Relaxed surfaces of InVO4 (C2/m)

Miller indices refer to the conventional cell with roughly a = 10.3 Å, b = 9.4 Å, c = 7.1 Å, beta = 104.9°. A slab's termination, or an adsorbate's site, needn't be the most stable one. Unless it was free, the lattice is the bulk crystal's, which may come from another functional.

A (001) slab (8 In, 32 O and 8 V atoms), relaxed in r2SCAN with the first 23 atoms held:
48
Lattice="6.9788 0 0 -0.6143 6.9517 0 0 0 28.3341" pbc="T T F"
O -0.243 4.617 11.703
O 1.744 6.788 11.703
O 2.73 3.89 11.852
In -0.413 6.768 12.081
O -0.014 1.924 12.255
O 4.447 6.796 12.255
V -0.254 3.386 12.972
V 2.97 6.906 12.972
O 3.344 1.416 13.689
O 5.248 3.496 13.689
In 3.129 3.524 13.864
O -0.014 6.402 14.093
O 0.972 3.504 14.241
O 2.959 5.675 14.241
V -0.19 6.563 15.737
O 3.04 3.606 16.111
O 0.797 1.155 16.195
O 5.284 6.056 16.195
In 0.82 3.238 16.379
In 3.211 5.85 16.379
O 3.848 0.982 16.562
O 5.725 3.032 16.562
O 0.99 5.482 16.647
O 6.551 0.392 7.279
V 6.108 0.798 8.752
O 4.491 0.282 9.049
O 6.479 2.453 9.049
O 1.651 4.877 9.393
In 2.542 0.08 9.628
In 6.509 4.413 9.628
O 2.478 2.197 9.674
O 4.394 4.29 9.674
O -0.33 6.692 9.83
V 2.868 3.764 10.162
V 4.213 2.532 17.018
O 1.017 3.452 18.569
O 3.015 5.635 18.569
O 4.028 2.701 18.653
In 0.877 5.586 18.817
O 1.298 0.676 19.189
O 5.805 5.599 19.189
V 1.037 2.192 19.888
V 4.272 5.726 19.888
In 4.416 2.346 20.648
O 4.586 0.239 20.69
O 6.53 2.362 20.69
O 2.297 2.429 20.977
O 4.147 4.45 20.977

A (001) slab (16 In, 64 O and 16 V atoms), relaxed in r2SCAN:
96
Lattice="6.9788 0 0 1.2286 13.9034 0 0 0 28.1853" pbc="T T F"
O 5.853 6.538 7.223
O 6.467 13.49 7.223
O 6.835 4 7.584
O 7.449 10.951 7.584
O 1.643 0.777 7.684
O 2.257 7.728 7.684
In 3.507 0.291 7.813
In 4.121 7.243 7.813
V 6.528 5.346 8.36
V 7.142 12.297 8.36
O 1.046 5.768 9.402
O 1.661 12.72 9.402
O 5.309 5.07 9.52
O 5.923 12.021 9.52
In 1.076 1.09 9.648
In 1.691 8.042 9.648
O 5.954 1.25 9.685
O 6.568 8.202 9.685
O 3.297 0.905 9.862
O 3.911 7.857 9.862
O 1.527 3.135 10.066
O 2.141 10.087 10.066
V 1.494 4.646 10.724
V 2.108 11.598 10.724
V 4.706 1.281 10.802
V 5.321 8.233 10.802
O 2.962 5.08 11.366
O 3.577 12.031 11.366
O 4.634 2.759 11.563
In 5.044 4.831 11.597
O 5.248 9.71 11.563
In 5.659 11.783 11.597
O 0.888 0.558 11.71
O 1.502 7.51 11.71
O 7.198 4.648 11.937
O 7.812 11.599 11.937
O 4.788 0.002 12.02
O 5.402 6.953 12.02
V 0.937 0.773 13.372
V 1.551 7.725 13.372
O 0.401 2.312 13.731
O 1.015 9.263 13.731
O 5.184 4.876 13.871
O 5.798 11.828 13.871
O 2.455 0.413 13.978
O 3.069 7.364 13.978
In 4.537 0.166 14.134
In 0.426 4.379 14.052
In 5.151 7.117 14.134
In 1.041 11.33 14.052
O 2.509 4.132 14.208
O 3.123 11.083 14.208
O 7.373 6.62 14.315
O 7.987 13.572 14.315
O 4.563 2.233 14.455
O 5.177 9.184 14.455
V 4.027 3.771 14.813
V 4.641 10.723 14.813
O 7.154 4.542 16.165
O 5.359 6.848 16.248
O 7.769 11.494 16.165
O 5.973 13.8 16.248
O 4.076 3.986 16.476
O 4.69 10.938 16.476
O 0.33 1.785 16.622
In 7.512 6.665 16.588
O 0.944 8.737 16.622
In 8.127 13.617 16.588
O 2.616 6.416 16.819
O 3.23 13.368 16.819
V 7.236 3.263 17.384
V 7.85 10.215 17.384
V 4.084 6.85 17.462
V 4.699 13.802 17.462
O 3.436 1.409 18.119
O 4.051 8.361 18.119
O 1.667 3.639 18.323
O 2.281 10.591 18.323
O 5.989 3.294 18.5
In 3.887 3.454 18.538
O 6.603 10.246 18.5
In 4.501 10.406 18.538
O 7.248 6.426 18.666
O 7.862 13.378 18.666
O 4.532 5.728 18.783
O 5.146 12.68 18.783
V 6.029 6.15 19.825
V 6.643 13.102 19.825
In 1.456 4.253 20.372
In 2.071 11.205 20.372
O 3.32 3.768 20.502
O 3.935 10.719 20.502
O 5.107 0.545 20.601
O 5.721 7.496 20.601
O 6.704 4.958 20.962
O 7.318 11.91 20.962

A (001) slab (12 In, 48 O and 12 V atoms), relaxed in r2SCAN with the first 30 atoms held:
72
Lattice="6.9788 0 0 -0.6143 6.9517 0 0 0 35.1468" pbc="T T F"
O 3.344 1.416 13.689
O 5.248 3.496 13.689
In 3.129 3.524 13.864
O -0.014 6.402 14.093
O 0.972 3.504 14.241
O 2.959 5.675 14.241
V -0.19 6.563 15.737
O 3.04 3.606 16.111
O 0.797 1.155 16.195
O 5.284 6.056 16.195
In 0.82 3.238 16.379
In 3.211 5.85 16.379
O 3.848 0.982 16.562
O 5.725 3.032 16.562
O 0.99 5.482 16.647
V 4.221 2.525 17.02
O 1.071 3.413 18.516
O 3.059 5.584 18.516
O 4.045 2.686 18.665
In 0.901 5.564 18.893
O 1.301 0.72 19.068
O 5.761 5.592 19.068
V 1.061 2.182 19.785
V 4.284 5.703 19.785
O 4.659 0.212 20.502
O 6.563 2.293 20.502
In 4.444 2.321 20.677
O 1.301 5.198 20.905
O 2.286 2.301 21.054
O 4.274 4.472 21.054
O 6.551 0.392 7.27
V 6.132 0.775 8.755
O 4.525 0.246 9.08
O 6.517 2.423 9.08
O 1.684 4.848 9.402
In 2.572 0.043 9.649
O 2.515 2.155 9.601
O 4.439 4.257 9.601
In 6.548 4.386 9.649
O -0.296 6.661 9.816
V 2.923 3.714 10.104
O -0.243 4.644 11.743
O 1.717 6.785 11.743
O 2.828 3.8 11.789
In -0.438 6.79 12.057
O -0.009 1.936 12.179
O 4.435 6.791 12.179
V -0.249 3.383 12.969
V 2.973 6.902 12.969
V 1.145 5.341 22.56
O 4.366 2.392 22.921
O -0.348 4.804 23.074
O 1.548 6.875 23.074
In 2.175 2.007 23.219
In 4.557 4.609 23.219
O 0.108 1.812 23.271
O 4.569 6.685 23.271
O 2.341 4.246 23.433
V 5.582 1.279 23.752
O 5.439 1.41 25.398
O 2.351 2.237 25.394
O 4.343 4.413 25.394
In 2.202 4.374 25.612
O 0.157 4.378 26
O 2.018 6.41 26
V 2.377 0.971 26.704
V 5.607 4.499 26.704
In 5.764 1.112 27.424
O 0.897 1.136 27.515
O 5.312 5.958 27.515
O 3.652 1.203 27.774
O 5.488 3.208 27.774
